Relaxed structures from a DFT study of one Ti atom on free-standing pristine monolayer h-BN, at 4% biaxial tension

They can include metastable forms and reference structures, such as a clean host or a free molecule. Learned potentials proposed many of the starting structures, and made any amorphous part.

A slab (B36N36Ti, net moment 2 μB), relaxed in r2SCAN+rVV10:
73
Lattice="15.5963 0 0 -7.7981 13.5068 0 0 0 14" pbc="T T F"
N 1.301 0.752 6.029
N 3.901 0.751 6.029
N 6.498 0.751 6.028
N 9.095 0.751 6.028
N 11.692 0.751 6.029
N 14.293 0.752 6.029
B -0.001 1.528 6.035
B 2.612 1.509 6.035
B 5.201 1.502 6.031
B 7.797 1.502 6.03
B 10.392 1.502 6.03
B 12.982 1.509 6.034
N -0.001 3.022 6.01
N 2.6 3.004 6.029
N 5.199 3.002 6.031
N 7.797 3.002 6.03
N 10.395 3.002 6.03
N 12.993 3.004 6.029
B -1.302 3.762 6.022
B 1.299 3.762 6.022
B 3.901 3.755 6.031
B 6.498 3.753 6.031
B 9.095 3.753 6.031
B 11.693 3.755 6.03
N -1.302 5.258 6.023
N 1.3 5.258 6.023
N 3.899 5.254 6.028
N 6.498 5.253 6.03
N 9.096 5.253 6.03
N 11.695 5.254 6.028
B -2.602 6.005 6.026
B -0.001 6.007 6.024
B 2.599 6.005 6.027
B 5.198 6.003 6.03
B 7.797 6.002 6.031
B 10.395 6.003 6.029
N -2.6 7.504 6.025
N -0.001 7.505 6.024
N 2.598 7.504 6.026
N 5.197 7.503 6.028
N 7.797 7.502 6.031
N 10.397 7.503 6.028
B -3.899 8.252 6.027
B -1.301 8.254 6.025
B 1.298 8.254 6.025
B 3.897 8.252 6.027
B 6.496 8.25 6.03
B 9.097 8.25 6.031
N -3.897 9.751 6.023
N -1.3 9.754 6.024
N 1.297 9.754 6.024
N 3.894 9.751 6.023
N 6.496 9.752 6.029
N 9.098 9.752 6.029
B -5.192 10.5 6.022
B -2.597 10.504 6.024
B -0.001 10.505 6.025
B 2.595 10.503 6.024
B 5.189 10.5 6.022
B 7.797 10.49 6.035
N -5.183 11.996 6.01
N -2.595 12.005 6.023
N -0.001 12.006 6.026
N 2.593 12.005 6.023
N 5.18 11.996 6.009
N 7.797 12.003 6.029
B -6.476 12.743 6.034
B 6.473 12.743 6.034
B -3.891 12.752 6.022
B -1.298 12.756 6.027
B 1.296 12.756 6.027
B 3.889 12.753 6.022
Ti 15.594 -0.001 7.991

A slab (B36N36Ti, net moment 2 μB), relaxed in r2SCAN+rVV10:
73
Lattice="15.5963 0 0 -7.7981 13.5068 0 0 0 14" pbc="T T F"
N 1.29 0.733 6.031
N 3.906 0.725 6.007
N 6.493 0.734 6.019
N 9.088 0.735 6.021
N 11.682 0.734 6.019
N 14.269 0.725 6.007
B -0.034 1.472 6.034
B 2.613 1.472 6.034
B 5.197 1.482 6.018
B 7.79 1.486 6.022
B 10.385 1.486 6.022
B 12.978 1.482 6.018
N -0.013 2.988 6.03
N 2.591 2.988 6.03
N 5.192 2.987 6.026
N 7.789 2.987 6.024
N 10.386 2.987 6.024
N 12.983 2.987 6.026
B -1.323 3.744 6.033
B 3.902 3.744 6.033
B 6.492 3.738 6.027
B 9.088 3.737 6.025
B 11.683 3.738 6.027
B 1.289 3.764 6.034
N -1.312 5.24 6.026
N 3.891 5.24 6.026
N 6.489 5.238 6.026
N 9.088 5.238 6.026
N 11.686 5.238 6.027
N 1.289 5.257 6.007
B -2.613 5.99 6.027
B -0.011 5.997 6.018
B 2.59 5.997 6.018
B 5.191 5.99 6.027
B 7.789 5.988 6.027
B 10.386 5.988 6.027
N -2.611 7.489 6.024
N -0.012 7.493 6.019
N 2.591 7.493 6.019
N 5.19 7.489 6.024
N 7.788 7.488 6.026
N 10.387 7.488 6.026
B -3.91 8.238 6.025
B -1.311 8.241 6.022
B 1.289 8.242 6.019
B 3.89 8.241 6.022
B 6.489 8.238 6.025
B 9.088 8.238 6.027
N -3.909 9.738 6.024
N -1.31 9.74 6.021
N 1.289 9.741 6.02
N 3.889 9.74 6.021
N 6.488 9.738 6.024
N 9.088 9.738 6.027
B -5.208 10.486 6.027
B -2.608 10.488 6.022
B -0.01 10.49 6.021
B 2.589 10.49 6.021
B 5.187 10.488 6.022
B 7.787 10.486 6.027
N -5.208 11.988 6.026
N -2.606 11.987 6.019
N -0.009 11.99 6.02
N 2.588 11.99 6.02
N 5.185 11.987 6.019
N 7.787 11.988 6.026
B -6.509 12.725 6.034
B -3.902 12.735 6.018
B -1.307 12.739 6.019
B 1.289 12.741 6.021
B 3.886 12.739 6.019
B 6.48 12.735 6.018
Ti 1.288 2.233 7.993

A slab (B36N36Ti), relaxed in r2SCAN+rVV10:
73
Lattice="15.5963 0 0 -7.7981 13.5068 0 0 0 14" pbc="T T F"
B -5.198 12.006 6.002
Ti -6.833 12.949 6.772
N -5.043 11.916 7.488
N 1.299 0.988 7.837
B -5.186 10.435 7.816
N 7.591 11.887 7.837
B -3.832 12.78 7.817
N 3.902 0.776 7.897
N 14.286 0.756 7.906
B 12.977 1.512 7.939
B -0.014 1.604 7.946
B 2.607 1.599 7.909
B 9.076 8.245 7.95
N 9.077 9.739 7.896
B 7.716 10.448 7.908
B 6.401 12.716 7.945
N 6.494 0.767 7.967
N 9.082 0.762 7.977
N 11.675 0.76 7.963
B 5.195 1.523 7.951
B 7.787 1.516 7.973
B 10.379 1.513 7.97
N 5.192 3.025 7.973
N 7.786 3.014 7.972
N 10.38 3.011 7.968
N 12.977 3.016 7.963
N -0.036 3.082 7.998
N 2.609 3.08 7.98
B -1.332 3.796 7.987
B 1.287 3.806 7.993
B 3.901 3.798 7.982
B 6.488 3.765 7.976
B 9.082 3.76 7.971
B 11.677 3.761 7.969
N -1.326 5.283 7.988
N 1.28 5.292 7.994
N 3.886 5.283 7.989
N 6.482 5.261 7.98
N 9.081 5.256 7.972
N 11.679 5.259 7.976
B -2.622 6.015 7.982
B -0.023 6.029 7.992
B 2.582 6.028 7.991
B 5.181 6.013 7.986
B 7.781 6.005 7.975
B 10.378 6.004 7.972
N -2.615 7.506 7.984
N -0.023 7.522 7.989
N 2.572 7.519 7.991
N 5.165 7.499 7.988
N 7.774 7.497 7.972
N 10.381 7.499 7.966
B -3.91 8.236 7.974
B 6.459 8.228 7.981
B -1.319 8.263 7.983
B 1.275 8.268 7.989
B 3.868 8.256 7.991
N -3.897 9.726 7.95
N 6.435 9.706 7.979
N -1.314 9.763 7.976
N 1.272 9.765 7.989
N 3.855 9.751 7.994
B -2.602 10.506 7.951
B -0.018 10.517 7.983
B 2.565 10.512 7.992
B 5.145 10.488 7.992
N -2.574 12.017 7.951
N -0.01 12.017 7.985
N 2.559 12.013 7.989
N 5.111 11.996 7.998
B -1.29 12.774 7.975
B 1.277 12.769 7.983
B 3.844 12.761 7.987

A slab (B36N36Ti, net moment 2 μB), relaxed in r2SCAN+rVV10:
73
Lattice="15.5963 0 0 -7.7981 13.5068 0 0 0 14" pbc="T T F"
N 1.265 0.749 6.032
N 3.87 0.749 6.031
N 6.47 0.748 6.026
N 9.067 0.748 6.023
N 11.664 0.748 6.024
N 14.261 0.748 6.027
B -0.046 1.506 6.034
B 2.567 1.525 6.037
B 5.18 1.506 6.034
B 7.77 1.499 6.026
B 10.365 1.499 6.025
B 12.961 1.499 6.027
N -0.034 3.001 6.027
N 2.567 3.018 6.009
N 5.169 3.001 6.027
N 7.767 2.999 6.026
N 10.365 2.999 6.026
N 12.964 2.999 6.027
B 9.067 3.75 6.026
B 11.664 3.75 6.027
B -1.335 3.752 6.027
B 1.266 3.759 6.019
B 3.868 3.759 6.019
B 6.469 3.752 6.026
N 9.066 5.25 6.026
N 11.665 5.25 6.026
N -1.333 5.251 6.024
N 1.266 5.255 6.019
N 3.868 5.255 6.019
N 6.467 5.251 6.024
B -2.632 6 6.025
B -0.033 6.002 6.022
B 2.567 6.004 6.019
B 5.168 6.002 6.022
B 7.767 6 6.025
B 10.365 5.999 6.027
N -2.631 7.5 6.024
N -0.032 7.501 6.021
N 2.567 7.502 6.02
N 5.167 7.501 6.021
N 7.766 7.5 6.024
N 10.365 7.5 6.027
B -3.93 8.248 6.027
B -1.33 8.249 6.022
B 6.465 8.249 6.022
B 9.065 8.248 6.027
B 1.268 8.252 6.021
B 3.867 8.252 6.021
N -3.93 9.749 6.026
N -1.328 9.748 6.019
N 6.463 9.748 6.019
N 9.065 9.749 6.026
N 1.269 9.751 6.02
N 3.866 9.751 6.02
B -5.231 10.487 6.033
B -2.624 10.497 6.018
B -0.029 10.501 6.019
B 2.567 10.502 6.021
B 5.164 10.501 6.02
B 7.758 10.497 6.018
N -5.231 12.001 6.03
N -2.614 11.993 6.006
N -0.027 12.002 6.018
N 2.567 12.003 6.021
N 5.162 12.002 6.019
N 7.749 11.993 6.006
B -6.554 12.74 6.033
B -3.907 12.74 6.034
B -1.323 12.75 6.018
B 6.458 12.75 6.018
B 1.27 12.753 6.022
B 3.865 12.754 6.023
Ti -5.225 13.502 7.994
